Relaxed structures from a DFT study of an adlayer of NO on Si-terminated PtSi(011) (axes b < a < c)

They can include metastable forms and reference structures, such as a clean host or a free molecule. Learned potentials proposed many of the starting structures, and made any amorphous part.

A slab (NOPt48Si48), relaxed in rev-vdW-DF2 with the first 48 atoms held:
98
Lattice="13.2958 0 0 -5.9615 11.8844 0 0 0 22.5" pbc="T T F"
Si 6.135 1.099 6
Si 12.101 1.52 6
Si 1.321 4.07 6
Si 7.286 4.491 6
Si -3.494 7.041 6
Si 2.472 7.462 6
Si 4.988 10.012 6
Si -2.342 10.433 6
Pt 3.877 0.831 6.859
Pt 8.06 2.352 6.859
Pt -0.938 3.802 6.859
Pt 3.245 5.323 6.859
Pt 7.544 6.773 6.859
Pt -1.569 8.294 6.859
Pt 2.729 9.744 6.859
Pt 6.912 11.265 6.859
Pt 10.164 0.376 7.21
Pt 1.167 1.826 7.21
Pt 5.35 3.347 7.21
Pt 9.648 4.797 7.21
Pt 0.535 6.318 7.21
Pt 4.834 7.768 7.21
Pt -4.279 9.289 7.21
Pt 0.019 10.739 7.21
Si 7.906 0.108 8.069
Si 10.422 2.658 8.069
Si 3.091 3.079 8.069
Si 5.607 5.629 8.069
Si -1.723 6.051 8.069
Si 0.793 8.601 8.069
Si 6.758 9.022 8.069
Si -4.021 11.572 8.069
Si 4.608 0.151 9.099
Si 7.124 2.701 9.099
Si -0.206 3.122 9.099
Si 2.31 5.672 9.099
Si 8.275 6.093 9.099
Si -2.505 8.643 9.099
Si 3.461 9.065 9.099
Si 5.977 11.615 9.099
Pt 0.567 0.984 9.958
Pt 4.866 2.433 9.958
Pt 9.049 3.955 9.958
Pt 0.051 5.405 9.958
Pt 4.234 6.926 9.958
Pt 8.533 8.376 9.958
Pt -0.58 9.897 9.958
Pt 3.719 11.347 9.958
Pt 11.15 1.957 10.243
Pt 6.951 0.47 10.262
Pt 2.144 3.441 10.261
Pt 6.358 4.931 10.26
Pt -2.681 6.431 10.252
Pt 1.54 7.899 10.286
Pt 5.805 9.388 10.265
Pt -3.268 10.88 10.268
Si -1.931 4.262 11.02
Si 2.857 1.296 11.119
Si 4.126 4.612 11.128
Si 6.499 7.242 11.111
Si -0.684 7.586 11.135
Si 1.696 10.211 11.131
Si 7.8 10.548 11.121
Si 8.915 1.649 11.166
Si -0.429 1.177 12.257
Si 5.58 1.653 12.312
Si 8.01 4.196 12.284
Si 0.72 4.585 12.287
Si 3.183 7.16 12.304
Si 9.184 7.62 12.27
Si -1.559 10.15 12.287
Si 4.366 10.54 12.296
Pt 9.989 5.418 12.905
Pt 10.491 0.958 13.019
Pt 1.565 2.398 13.023
Pt 5.187 8.362 13.038
Pt -1.235 3.333 13.059
Pt 5.708 3.961 13.061
Pt -3.891 9.897 13.055
Pt 0.416 11.364 13.061
Pt 3.602 0.423 13.199
Pt 3.011 4.872 13.211
Pt 7.223 6.389 13.19
Pt 0.843 6.851 13.159
Pt -1.784 7.879 13.219
Pt 2.397 9.31 13.218
Pt 6.681 10.795 13.197
Pt 7.874 1.972 13.318
Si 1.296 0.16 14.14
Si -1.173 5.631 14.07
Si 2.677 11.632 14.137
Si 3.809 2.712 14.16
Si 9.899 3.34 14.248
Si 4.945 6.128 14.168
Si 7.477 8.663 14.17
Si 0.134 9.105 14.187
N 11.394 3.485 15.294
O -1.434 4.846 15.561

A slab (NOPt48Si48), relaxed in rev-vdW-DF2 with the first 48 atoms held:
98
Lattice="13.2958 0 0 -5.9615 11.8844 0 0 0 22.5" pbc="T T F"
Si 6.135 1.099 6
Si 12.101 1.52 6
Si 1.321 4.07 6
Si 7.286 4.491 6
Si -3.494 7.041 6
Si 2.472 7.462 6
Si 4.988 10.012 6
Si -2.342 10.433 6
Pt 3.877 0.831 6.859
Pt 8.06 2.352 6.859
Pt -0.938 3.802 6.859
Pt 3.245 5.323 6.859
Pt 7.544 6.773 6.859
Pt -1.569 8.294 6.859
Pt 2.729 9.744 6.859
Pt 6.912 11.265 6.859
Pt 10.164 0.376 7.21
Pt 1.167 1.826 7.21
Pt 5.35 3.347 7.21
Pt 9.648 4.797 7.21
Pt 0.535 6.318 7.21
Pt 4.834 7.768 7.21
Pt -4.279 9.289 7.21
Pt 0.019 10.739 7.21
Si 7.906 0.108 8.069
Si 10.422 2.658 8.069
Si 3.091 3.079 8.069
Si 5.607 5.629 8.069
Si -1.723 6.051 8.069
Si 0.793 8.601 8.069
Si 6.758 9.022 8.069
Si -4.021 11.572 8.069
Si 4.608 0.151 9.099
Si 7.124 2.701 9.099
Si -0.206 3.122 9.099
Si 2.31 5.672 9.099
Si 8.275 6.093 9.099
Si -2.505 8.643 9.099
Si 3.461 9.065 9.099
Si 5.977 11.615 9.099
Pt 0.567 0.984 9.958
Pt 4.866 2.433 9.958
Pt 9.049 3.955 9.958
Pt 0.051 5.405 9.958
Pt 4.234 6.926 9.958
Pt 8.533 8.376 9.958
Pt -0.58 9.897 9.958
Pt 3.719 11.347 9.958
Pt 6.924 0.474 10.278
Pt 11.167 1.955 10.29
Pt 2.138 3.451 10.269
Pt 6.359 4.94 10.267
Pt -2.669 6.418 10.274
Pt 1.533 7.898 10.269
Pt 5.816 9.383 10.256
Pt -3.27 10.875 10.257
Si 1.723 10.216 11.023
Si 2.828 1.304 11.101
Si 8.943 1.638 11.135
Si -1.965 4.272 11.124
Si 4.132 4.605 11.13
Si 6.535 7.237 11.113
Si 7.798 10.553 11.128
Si -0.692 7.582 11.158
Si -0.481 1.224 12.315
Si 5.52 1.704 12.272
Si 8.09 4.217 12.295
Si 0.705 4.616 12.289
Si 3.266 7.101 12.256
Si 9.249 7.612 12.298
Si -1.606 10.167 12.272
Si 4.429 10.54 12.275
Pt 1.51 2.443 13.04
Pt 5.75 3.972 13.049
Pt 5.258 8.338 13.017
Pt 2.484 9.274 13.021
Pt 0.361 11.443 12.954
Pt 10.072 5.461 13.06
Pt 0.908 6.883 13.102
Pt -3.901 9.9 13.069
Pt 3.534 0.458 13.172
Pt 10.495 0.903 13.203
Pt 7.873 1.945 13.216
Pt -1.264 3.385 13.213
Pt 3.024 4.866 13.219
Pt 7.289 6.37 13.197
Pt 6.705 10.814 13.222
Pt -1.702 7.947 13.306
Si 4.99 6.112 14.149
Si 0.337 9.148 14.141
Si 2.519 11.528 14.09
Si 1.283 0.2 14.176
Si 3.811 2.719 14.161
Si 9.773 3.175 14.184
Si -0.998 5.68 14.17
Si 7.498 8.65 14.172
N 0.351 10.718 15.076
O 1.708 11.057 15.537

A slab (NOPt48Si48), relaxed in rev-vdW-DF2 with the first 48 atoms held:
98
Lattice="13.2958 0 0 -5.9615 11.8844 0 0 0 22.5" pbc="T T F"
Si 6.135 1.099 6
Si 12.101 1.52 6
Si 1.321 4.07 6
Si 7.286 4.491 6
Si -3.494 7.041 6
Si 2.472 7.462 6
Si 4.988 10.012 6
Si -2.342 10.433 6
Pt 3.877 0.831 6.859
Pt 8.06 2.352 6.859
Pt -0.938 3.802 6.859
Pt 3.245 5.323 6.859
Pt 7.544 6.773 6.859
Pt -1.569 8.294 6.859
Pt 2.729 9.744 6.859
Pt 6.912 11.265 6.859
Pt 10.164 0.376 7.21
Pt 1.167 1.826 7.21
Pt 5.35 3.347 7.21
Pt 9.648 4.797 7.21
Pt 0.535 6.318 7.21
Pt 4.834 7.768 7.21
Pt -4.279 9.289 7.21
Pt 0.019 10.739 7.21
Si 7.906 0.108 8.069
Si 10.422 2.658 8.069
Si 3.091 3.079 8.069
Si 5.607 5.629 8.069
Si -1.723 6.051 8.069
Si 0.793 8.601 8.069
Si 6.758 9.022 8.069
Si -4.021 11.572 8.069
Si 4.608 0.151 9.099
Si 7.124 2.701 9.099
Si -0.206 3.122 9.099
Si 2.31 5.672 9.099
Si 8.275 6.093 9.099
Si -2.505 8.643 9.099
Si 3.461 9.065 9.099
Si 5.977 11.615 9.099
Pt 0.567 0.984 9.958
Pt 4.866 2.433 9.958
Pt 9.049 3.955 9.958
Pt 0.051 5.405 9.958
Pt 4.234 6.926 9.958
Pt 8.533 8.376 9.958
Pt -0.58 9.897 9.958
Pt 3.719 11.347 9.958
Pt 6.956 0.495 10.229
Pt 1.517 7.894 10.237
Pt 11.168 1.958 10.293
Pt 2.136 3.446 10.264
Pt 6.359 4.935 10.267
Pt -2.676 6.417 10.268
Pt 5.814 9.383 10.257
Pt -3.273 10.871 10.258
Si 1.743 10.202 11.049
Si 2.828 1.3 11.108
Si 8.944 1.633 11.146
Si -1.974 4.271 11.129
Si 4.129 4.606 11.122
Si 6.53 7.235 11.111
Si 7.793 10.555 11.128
Si -0.706 7.581 11.168
Si -0.499 1.218 12.307
Si 5.508 1.68 12.265
Si 8.065 4.199 12.287
Si 0.686 4.615 12.296
Si 3.236 7.123 12.271
Si 9.242 7.599 12.308
Si -1.629 10.154 12.294
Si 4.396 10.541 12.277
Pt 0.378 11.366 12.844
Pt 1.503 2.43 13.031
Pt 5.253 8.334 12.997
Pt 5.732 3.955 13.061
Pt 10.042 5.427 13.058
Pt 0.873 6.908 13.098
Pt 2.494 9.257 13.095
Pt -3.923 9.901 13.071
Pt 3.538 0.452 13.19
Pt 10.457 0.888 13.202
Pt 7.838 1.933 13.23
Pt -1.285 3.364 13.216
Pt 3.007 4.862 13.199
Pt 7.274 6.359 13.195
Pt 6.68 10.816 13.213
Pt -1.742 7.919 13.324
Si 4.969 6.107 14.138
Si 0.293 9.221 14.117
Si 1.266 0.194 14.168
Si 3.798 2.724 14.155
Si 9.755 3.17 14.189
Si -1.008 5.676 14.156
Si 7.474 8.649 14.166
Si 2.448 11.581 14.156
N 2.348 10.118 15.241
O 0.946 9.804 15.594

A slab (NOPt48Si48), relaxed in rev-vdW-DF2 with the first 48 atoms held:
98
Lattice="13.2958 0 0 -5.9615 11.8844 0 0 0 22.5" pbc="T T F"
Si 6.135 1.099 6
Si 12.101 1.52 6
Si 1.321 4.07 6
Si 7.286 4.491 6
Si -3.494 7.041 6
Si 2.472 7.462 6
Si 4.988 10.012 6
Si -2.342 10.433 6
Pt 3.877 0.831 6.859
Pt 8.06 2.352 6.859
Pt -0.938 3.802 6.859
Pt 3.245 5.323 6.859
Pt 7.544 6.773 6.859
Pt -1.569 8.294 6.859
Pt 2.729 9.744 6.859
Pt 6.912 11.265 6.859
Pt 10.164 0.376 7.21
Pt 1.167 1.826 7.21
Pt 5.35 3.347 7.21
Pt 9.648 4.797 7.21
Pt 0.535 6.318 7.21
Pt 4.834 7.768 7.21
Pt -4.279 9.289 7.21
Pt 0.019 10.739 7.21
Si 7.906 0.108 8.069
Si 10.422 2.658 8.069
Si 3.091 3.079 8.069
Si 5.607 5.629 8.069
Si -1.723 6.051 8.069
Si 0.793 8.601 8.069
Si 6.758 9.022 8.069
Si -4.021 11.572 8.069
Si 4.608 0.151 9.099
Si 7.124 2.701 9.099
Si -0.206 3.122 9.099
Si 2.31 5.672 9.099
Si 8.275 6.093 9.099
Si -2.505 8.643 9.099
Si 3.461 9.065 9.099
Si 5.977 11.615 9.099
Pt 0.567 0.984 9.958
Pt 4.866 2.433 9.958
Pt 9.049 3.955 9.958
Pt 0.051 5.405 9.958
Pt 4.234 6.926 9.958
Pt 8.533 8.376 9.958
Pt -0.58 9.897 9.958
Pt 3.719 11.347 9.958
Pt 6.95 0.512 10.215
Pt 11.167 1.954 10.3
Pt 2.136 3.446 10.266
Pt 6.358 4.935 10.264
Pt -2.671 6.42 10.28
Pt 1.524 7.884 10.253
Pt 5.814 9.381 10.261
Pt -3.273 10.873 10.263
Si 1.729 10.215 10.967
Si 2.829 1.299 11.113
Si 8.947 1.634 11.149
Si -1.971 4.272 11.133
Si 4.129 4.602 11.125
Si 6.528 7.234 11.11
Si 7.792 10.553 11.129
Si -0.693 7.572 11.185
Si -0.503 1.215 12.319
Si 5.514 1.653 12.259
Si 8.068 4.184 12.299
Si 0.692 4.622 12.307
Si 3.231 7.094 12.27
Si 9.244 7.582 12.308
Si -1.642 10.118 12.303
Si 4.391 10.543 12.284
Pt 0.379 11.31 12.778
Pt 1.511 2.422 13.032
Pt 5.732 3.934 13.049
Pt 5.224 8.335 13.009
Pt 2.455 9.271 12.971
Pt 10.046 5.415 13.076
Pt 0.874 6.906 13.135
Pt -3.931 9.885 13.076
Pt 3.552 0.427 13.187
Pt 10.465 0.881 13.222
Pt 7.838 1.883 13.228
Pt -1.27 3.37 13.217
Pt 3.013 4.846 13.211
Pt 7.262 6.347 13.188
Pt 6.678 10.806 13.213
Pt -1.741 7.903 13.332
Si 4.974 6.091 14.145
Si 1.272 0.186 14.168
Si 3.804 2.7 14.158
Si 9.755 3.133 14.169
Si -1.005 5.669 14.198
Si 7.456 8.631 14.157
Si 0.331 9.228 14.155
Si 2.403 11.501 14.193
O 0.817 9.899 15.704
N 1.79 10.908 15.726

A slab (N4O4Pt48Si48), relaxed in rev-vdW-DF2 with the first 48 atoms held:
104
Lattice="13.2958 0 0 -5.9615 11.8844 0 0 0 22.5" pbc="T T F"
Si 6.135 1.099 6
Si 12.101 1.52 6
Si 1.321 4.07 6
Si 7.286 4.491 6
Si -3.494 7.041 6
Si 2.472 7.462 6
Si 4.988 10.012 6
Si -2.342 10.433 6
Pt 3.877 0.831 6.859
Pt 8.06 2.352 6.859
Pt -0.938 3.802 6.859
Pt 3.245 5.323 6.859
Pt 7.544 6.773 6.859
Pt -1.569 8.294 6.859
Pt 2.729 9.744 6.859
Pt 6.912 11.265 6.859
Pt 10.164 0.376 7.21
Pt 1.167 1.826 7.21
Pt 5.35 3.347 7.21
Pt 9.648 4.797 7.21
Pt 0.535 6.318 7.21
Pt 4.834 7.768 7.21
Pt -4.279 9.289 7.21
Pt 0.019 10.739 7.21
Si 7.906 0.108 8.069
Si 10.422 2.658 8.069
Si 3.091 3.079 8.069
Si 5.607 5.629 8.069
Si -1.723 6.051 8.069
Si 0.793 8.601 8.069
Si 6.758 9.022 8.069
Si -4.021 11.572 8.069
Si 4.608 0.151 9.099
Si 7.124 2.701 9.099
Si -0.206 3.122 9.099
Si 2.31 5.672 9.099
Si 8.275 6.093 9.099
Si -2.505 8.643 9.099
Si 3.461 9.065 9.099
Si 5.977 11.615 9.099
Pt 0.567 0.984 9.958
Pt 4.866 2.433 9.958
Pt 9.049 3.955 9.958
Pt 0.051 5.405 9.958
Pt 4.234 6.926 9.958
Pt 8.533 8.376 9.958
Pt -0.58 9.897 9.958
Pt 3.719 11.347 9.958
Pt 6.951 0.487 10.242
Pt 2.137 3.458 10.242
Pt -2.678 6.429 10.242
Pt 5.804 9.4 10.242
Pt 11.145 1.931 10.271
Pt 6.331 4.902 10.271
Pt 1.516 7.873 10.271
Pt -3.298 10.844 10.271
Si 2.877 1.287 11.015
Si -1.937 4.258 11.015
Si 6.545 7.229 11.015
Si 1.73 10.2 11.014
Si 8.915 1.65 11.184
Si 4.101 4.621 11.184
Si -0.714 7.593 11.184
Si 7.768 10.563 11.184
Si -0.482 1.162 12.27
Si 5.521 1.62 12.303
Si 7.999 4.133 12.27
Si 0.707 4.592 12.302
Si 3.185 7.104 12.269
Si 9.189 7.562 12.303
Si -1.63 10.076 12.27
Si 4.374 10.534 12.302
Pt 1.52 2.412 12.899
Pt 10.002 5.383 12.899
Pt 5.187 8.354 12.898
Pt 0.373 11.325 12.899
Pt 3.525 0.326 13.05
Pt -1.29 3.296 13.048
Pt 7.192 6.267 13.049
Pt 2.378 9.238 13.048
Pt 10.413 0.885 13.124
Pt 5.599 3.856 13.126
Pt 0.785 6.827 13.125
Pt -4.03 9.798 13.125
Pt 7.84 1.966 13.325
Pt 3.026 4.938 13.325
Pt -1.788 7.909 13.325
Pt 6.693 10.88 13.325
Si 3.634 2.66 14.08
Si -1.179 5.63 14.079
Si 7.301 8.601 14.08
Si 2.488 11.572 14.079
Si 1.397 0.352 14.283
Si 9.88 3.322 14.283
Si 5.065 6.294 14.283
Si 0.252 9.264 14.283
N 2.918 0.501 15.292
N 11.403 3.47 15.29
N 6.587 6.442 15.291
N 1.776 9.411 15.29
O 3.418 1.836 15.556
O -1.393 4.805 15.555
O 7.086 7.777 15.556
O 2.275 10.746 15.555

A slab (N4O4Pt48Si48), relaxed in rev-vdW-DF2 with the first 48 atoms held:
104
Lattice="13.2958 0 0 -5.9615 11.8844 0 0 0 22.5" pbc="T T F"
Si 6.135 1.099 6
Si 12.101 1.52 6
Si 1.321 4.07 6
Si 7.286 4.491 6
Si -3.494 7.041 6
Si 2.472 7.462 6
Si 4.988 10.012 6
Si -2.342 10.433 6
Pt 3.877 0.831 6.859
Pt 8.06 2.352 6.859
Pt -0.938 3.802 6.859
Pt 3.245 5.323 6.859
Pt 7.544 6.773 6.859
Pt -1.569 8.294 6.859
Pt 2.729 9.744 6.859
Pt 6.912 11.265 6.859
Pt 10.164 0.376 7.21
Pt 1.167 1.826 7.21
Pt 5.35 3.347 7.21
Pt 9.648 4.797 7.21
Pt 0.535 6.318 7.21
Pt 4.834 7.768 7.21
Pt -4.279 9.289 7.21
Pt 0.019 10.739 7.21
Si 7.906 0.108 8.069
Si 10.422 2.658 8.069
Si 3.091 3.079 8.069
Si 5.607 5.629 8.069
Si -1.723 6.051 8.069
Si 0.793 8.601 8.069
Si 6.758 9.022 8.069
Si -4.021 11.572 8.069
Si 4.608 0.151 9.099
Si 7.124 2.701 9.099
Si -0.206 3.122 9.099
Si 2.31 5.672 9.099
Si 8.275 6.093 9.099
Si -2.505 8.643 9.099
Si 3.461 9.065 9.099
Si 5.977 11.615 9.099
Pt 0.567 0.984 9.958
Pt 4.866 2.433 9.958
Pt 9.049 3.955 9.958
Pt 0.051 5.405 9.958
Pt 4.234 6.926 9.958
Pt 8.533 8.376 9.958
Pt -0.58 9.897 9.958
Pt 3.719 11.347 9.958
Pt 6.953 0.487 10.241
Pt 2.14 3.462 10.223
Pt -2.682 6.432 10.24
Pt 11.144 1.929 10.271
Pt 6.327 4.903 10.279
Pt 1.514 7.87 10.274
Pt 5.806 9.402 10.252
Pt -3.296 10.844 10.261
Si 2.879 1.286 11.045
Si -1.942 4.261 11.009
Si 6.543 7.228 11.013
Si 1.733 10.196 11.013
Si 8.916 1.65 11.178
Si 4.1 4.604 11.196
Si -0.719 7.591 11.183
Si 7.776 10.555 11.177
Si -0.495 1.167 12.275
Si 5.526 1.612 12.284
Si 7.976 4.127 12.265
Si 0.688 4.584 12.299
Si 3.172 7.078 12.264
Si 9.165 7.574 12.31
Si -1.632 10.063 12.288
Si 4.366 10.523 12.295
Pt 1.525 2.412 12.847
Pt 9.971 5.386 12.889
Pt 5.174 8.343 12.895
Pt 0.39 11.306 12.882
Pt -1.324 3.293 13.045
Pt 2.382 9.217 13.044
Pt 3.581 0.3 13.079
Pt 10.404 0.866 13.124
Pt 7.161 6.252 13.05
Pt 0.77 6.819 13.125
Pt 5.577 3.811 13.158
Pt -4.021 9.798 13.2
Pt 7.842 1.96 13.322
Pt 3.017 4.918 13.339
Pt -1.806 7.897 13.323
Pt 6.706 10.875 13.325
Si -1.205 5.621 14.073
Si 7.275 8.587 14.091
Si 2.486 11.564 14.082
Si 1.409 0.28 14.158
Si 3.595 2.655 14.169
Si 9.844 3.328 14.275
Si 5.03 6.293 14.286
Si 0.256 9.243 14.272
N 3.511 1.157 15.211
N 11.367 3.465 15.285
N 6.55 6.418 15.296
N 1.777 9.394 15.283
O 2.123 0.874 15.605
O -1.43 4.8 15.55
O 7.058 7.754 15.559
O 2.273 10.729 15.553

A slab (N4O4Pt48Si48), relaxed in rev-vdW-DF2 with the first 48 atoms held:
104
Lattice="13.2958 0 0 -5.9615 11.8844 0 0 0 22.5" pbc="T T F"
Si 6.135 1.099 6
Si 12.101 1.52 6
Si 1.321 4.07 6
Si 7.286 4.491 6
Si -3.494 7.041 6
Si 2.472 7.462 6
Si 4.988 10.012 6
Si -2.342 10.433 6
Pt 3.877 0.831 6.859
Pt 8.06 2.352 6.859
Pt -0.938 3.802 6.859
Pt 3.245 5.323 6.859
Pt 7.544 6.773 6.859
Pt -1.569 8.294 6.859
Pt 2.729 9.744 6.859
Pt 6.912 11.265 6.859
Pt 10.164 0.376 7.21
Pt 1.167 1.826 7.21
Pt 5.35 3.347 7.21
Pt 9.648 4.797 7.21
Pt 0.535 6.318 7.21
Pt 4.834 7.768 7.21
Pt -4.279 9.289 7.21
Pt 0.019 10.739 7.21
Si 7.906 0.108 8.069
Si 10.422 2.658 8.069
Si 3.091 3.079 8.069
Si 5.607 5.629 8.069
Si -1.723 6.051 8.069
Si 0.793 8.601 8.069
Si 6.758 9.022 8.069
Si -4.021 11.572 8.069
Si 4.608 0.151 9.099
Si 7.124 2.701 9.099
Si -0.206 3.122 9.099
Si 2.31 5.672 9.099
Si 8.275 6.093 9.099
Si -2.505 8.643 9.099
Si 3.461 9.065 9.099
Si 5.977 11.615 9.099
Pt 0.567 0.984 9.958
Pt 4.866 2.433 9.958
Pt 9.049 3.955 9.958
Pt 0.051 5.405 9.958
Pt 4.234 6.926 9.958
Pt 8.533 8.376 9.958
Pt -0.58 9.897 9.958
Pt 3.719 11.347 9.958
Pt 6.935 0.468 10.326
Pt 11.178 1.952 10.326
Pt 2.136 3.44 10.264
Pt 6.358 4.937 10.264
Pt -2.693 6.41 10.326
Pt 1.549 7.895 10.327
Pt 5.803 9.382 10.264
Pt -3.271 10.879 10.264
Si 2.852 1.3 11.104
Si 8.945 1.655 11.123
Si -1.958 4.281 11.123
Si 4.124 4.618 11.104
Si 6.519 7.242 11.104
Si -0.684 7.597 11.123
Si 1.709 10.223 11.123
Si 7.791 10.56 11.104
Si -0.416 1.247 12.268
Si 5.542 1.673 12.269
Si 8.056 4.177 12.283
Si 0.694 4.617 12.283
Si 3.251 7.189 12.268
Si 9.209 7.615 12.269
Si -1.572 10.119 12.283
Si 4.362 10.559 12.282
Pt 1.558 2.441 13.028
Pt 5.724 3.973 13.028
Pt 5.225 8.383 13.028
Pt -3.905 9.915 13.028
Pt 10.595 0.947 13.053
Pt 9.965 5.44 13.054
Pt 0.966 6.889 13.053
Pt 0.336 11.382 13.054
Pt 3.582 0.452 13.177
Pt 7.885 1.954 13.177
Pt -1.215 3.467 13.177
Pt 3.038 4.891 13.177
Pt 7.25 6.394 13.177
Pt -1.744 7.897 13.177
Pt 2.452 9.409 13.178
Pt 6.705 10.833 13.177
Si 1.308 0.189 14.152
Si 3.823 2.74 14.152
Si 4.976 6.132 14.152
Si 7.49 8.682 14.151
Si 9.892 2.835 14.485
Si -1.328 5.655 14.486
Si 0.264 8.777 14.485
Si 2.339 11.597 14.486
N 9.926 0.357 15.006
N 9.736 4.576 15.007
N 0.297 6.299 15.006
N 0.107 10.518 15.007
O 9.726 1.657 15.705
O -2.308 4.982 15.706
O 0.097 7.599 15.705
O 1.359 10.924 15.706

A slab (N4O4Pt48Si48), relaxed in rev-vdW-DF2 with the first 48 atoms held:
104
Lattice="13.2958 0 0 -5.9615 11.8844 0 0 0 22.5" pbc="T T F"
Si 6.135 1.099 6
Si 12.101 1.52 6
Si 1.321 4.07 6
Si 7.286 4.491 6
Si -3.494 7.041 6
Si 2.472 7.462 6
Si 4.988 10.012 6
Si -2.342 10.433 6
Pt 3.877 0.831 6.859
Pt 8.06 2.352 6.859
Pt -0.938 3.802 6.859
Pt 3.245 5.323 6.859
Pt 7.544 6.773 6.859
Pt -1.569 8.294 6.859
Pt 2.729 9.744 6.859
Pt 6.912 11.265 6.859
Pt 10.164 0.376 7.21
Pt 1.167 1.826 7.21
Pt 5.35 3.347 7.21
Pt 9.648 4.797 7.21
Pt 0.535 6.318 7.21
Pt 4.834 7.768 7.21
Pt -4.279 9.289 7.21
Pt 0.019 10.739 7.21
Si 7.906 0.108 8.069
Si 10.422 2.658 8.069
Si 3.091 3.079 8.069
Si 5.607 5.629 8.069
Si -1.723 6.051 8.069
Si 0.793 8.601 8.069
Si 6.758 9.022 8.069
Si -4.021 11.572 8.069
Si 4.608 0.151 9.099
Si 7.124 2.701 9.099
Si -0.206 3.122 9.099
Si 2.31 5.672 9.099
Si 8.275 6.093 9.099
Si -2.505 8.643 9.099
Si 3.461 9.065 9.099
Si 5.977 11.615 9.099
Pt 0.567 0.984 9.958
Pt 4.866 2.433 9.958
Pt 9.049 3.955 9.958
Pt 0.051 5.405 9.958
Pt 4.234 6.926 9.958
Pt 8.533 8.376 9.958
Pt -0.58 9.897 9.958
Pt 3.719 11.347 9.958
Pt 6.96 0.497 10.218
Pt 2.144 3.468 10.238
Pt -2.674 6.436 10.249
Pt 11.143 1.93 10.284
Pt 6.336 4.9 10.297
Pt 1.517 7.873 10.262
Pt 5.791 9.384 10.271
Pt -3.303 10.843 10.259
Si 2.875 1.291 11.039
Si -1.935 4.259 11.004
Si 6.539 7.229 11.029
Si 1.728 10.205 11.044
Si 8.917 1.635 11.195
Si 4.113 4.604 11.176
Si -0.706 7.589 11.174
Si 7.776 10.548 11.176
Si -0.485 1.168 12.284
Si 5.516 1.654 12.291
Si 7.998 4.102 12.261
Si 0.684 4.608 12.293
Si 3.193 7.101 12.27
Si 9.213 7.587 12.294
Si -1.637 10.096 12.307
Si 4.381 10.54 12.289
Pt 0.388 11.348 12.834
Pt 1.534 2.447 12.864
Pt 10 5.379 12.888
Pt 5.224 8.397 12.918
Pt -1.317 3.288 13.041
Pt 7.253 6.264 13.041
Pt 3.567 0.341 13.082
Pt 2.422 9.209 13.066
Pt 10.392 0.846 13.165
Pt 0.803 6.815 13.2
Pt -3.993 9.786 13.245
Pt 7.843 1.96 13.345
Pt 5.633 3.818 13.267
Pt 3.072 4.946 13.325
Pt -1.753 7.91 13.331
Pt 6.744 10.873 13.318
Si -1.195 5.617 14.091
Si 7.312 8.539 14.146
Si 1.408 0.288 14.169
Si 3.588 2.659 14.198
Si 5.102 6.135 14.177
Si 0.268 9.204 14.153
Si 2.45 11.578 14.165
Si 9.857 3.331 14.278
N 5.114 7.729 15.06
N 3.494 1.171 15.246
N 2.365 10.076 15.192
N 11.371 3.453 15.294
O 2.102 0.888 15.624
O -1.416 4.789 15.56
O 6.452 8.047 15.558
O 0.974 9.808 15.596

A slab (N6O6Pt48Si48), relaxed in rev-vdW-DF2 with the first 48 atoms held:
108
Lattice="13.2958 0 0 -5.9615 11.8844 0 0 0 22.5" pbc="T T F"
Si 6.135 1.099 6
Si 12.101 1.52 6
Si 1.321 4.07 6
Si 7.286 4.491 6
Si -3.494 7.041 6
Si 2.472 7.462 6
Si 4.988 10.012 6
Si -2.342 10.433 6
Pt 3.877 0.831 6.859
Pt 8.06 2.352 6.859
Pt -0.938 3.802 6.859
Pt 3.245 5.323 6.859
Pt 7.544 6.773 6.859
Pt -1.569 8.294 6.859
Pt 2.729 9.744 6.859
Pt 6.912 11.265 6.859
Pt 10.164 0.376 7.21
Pt 1.167 1.826 7.21
Pt 5.35 3.347 7.21
Pt 9.648 4.797 7.21
Pt 0.535 6.318 7.21
Pt 4.834 7.768 7.21
Pt -4.279 9.289 7.21
Pt 0.019 10.739 7.21
Si 7.906 0.108 8.069
Si 10.422 2.658 8.069
Si 3.091 3.079 8.069
Si 5.607 5.629 8.069
Si -1.723 6.051 8.069
Si 0.793 8.601 8.069
Si 6.758 9.022 8.069
Si -4.021 11.572 8.069
Si 4.608 0.151 9.099
Si 7.124 2.701 9.099
Si -0.206 3.122 9.099
Si 2.31 5.672 9.099
Si 8.275 6.093 9.099
Si -2.505 8.643 9.099
Si 3.461 9.065 9.099
Si 5.977 11.615 9.099
Pt 0.567 0.984 9.958
Pt 4.866 2.433 9.958
Pt 9.049 3.955 9.958
Pt 0.051 5.405 9.958
Pt 4.234 6.926 9.958
Pt 8.533 8.376 9.958
Pt -0.58 9.897 9.958
Pt 3.719 11.347 9.958
Pt 6.934 0.437 10.303
Pt 11.191 1.96 10.292
Pt 2.115 3.437 10.331
Pt 6.357 4.937 10.33
Pt -2.694 6.379 10.304
Pt 1.563 7.901 10.291
Pt 5.783 9.379 10.332
Pt -3.272 10.88 10.328
Si 8.936 1.665 11.013
Si -0.693 7.609 11.012
Si 2.846 1.315 11.128
Si -1.95 4.267 11.145
Si 4.12 4.631 11.118
Si 6.512 7.256 11.128
Si 1.717 10.21 11.146
Si 7.787 10.573 11.119
Si -0.371 1.234 12.267
Si 5.44 1.622 12.268
Si 8.024 4.223 12.264
Si 0.756 4.673 12.268
Si 3.295 7.176 12.267
Si 9.107 7.565 12.266
Si -1.605 10.166 12.262
Si 4.424 10.614 12.266
Pt 10.658 1.078 12.971
Pt 7.747 1.89 12.997
Pt 5.727 3.924 13.017
Pt 1.029 7.02 12.97
Pt -1.881 7.834 12.998
Pt -3.902 9.866 13.014
Pt 1.472 2.486 13.092
Pt 5.138 8.428 13.093
Pt 3.564 0.5 13.195
Pt 3.077 4.936 13.175
Pt 7.231 6.443 13.194
Pt 6.744 10.879 13.176
Pt -1.179 3.604 13.288
Pt 9.927 5.321 13.255
Pt 2.488 9.546 13.288
Pt 0.298 11.263 13.255
Si 9.728 2.997 14.115
Si 0.099 8.939 14.115
Si -1.044 5.903 14.154
Si 2.623 11.845 14.153
Si 3.485 2.698 14.509
Si 5.085 5.811 14.503
Si 7.152 8.641 14.508
Si -4.541 11.753 14.504
N 1.255 1.609 15.044
N 5.128 3.318 14.994
N 4.922 7.551 15.044
N -4.5 9.261 14.993
N 9.998 0.686 15.053
N 0.37 6.629 15.053
O 9.659 2.036 15.538
O 0.033 7.979 15.539
O 2.514 2.015 15.728
O 4.94 4.61 15.702
O 6.183 7.956 15.729
O -4.688 10.552 15.701
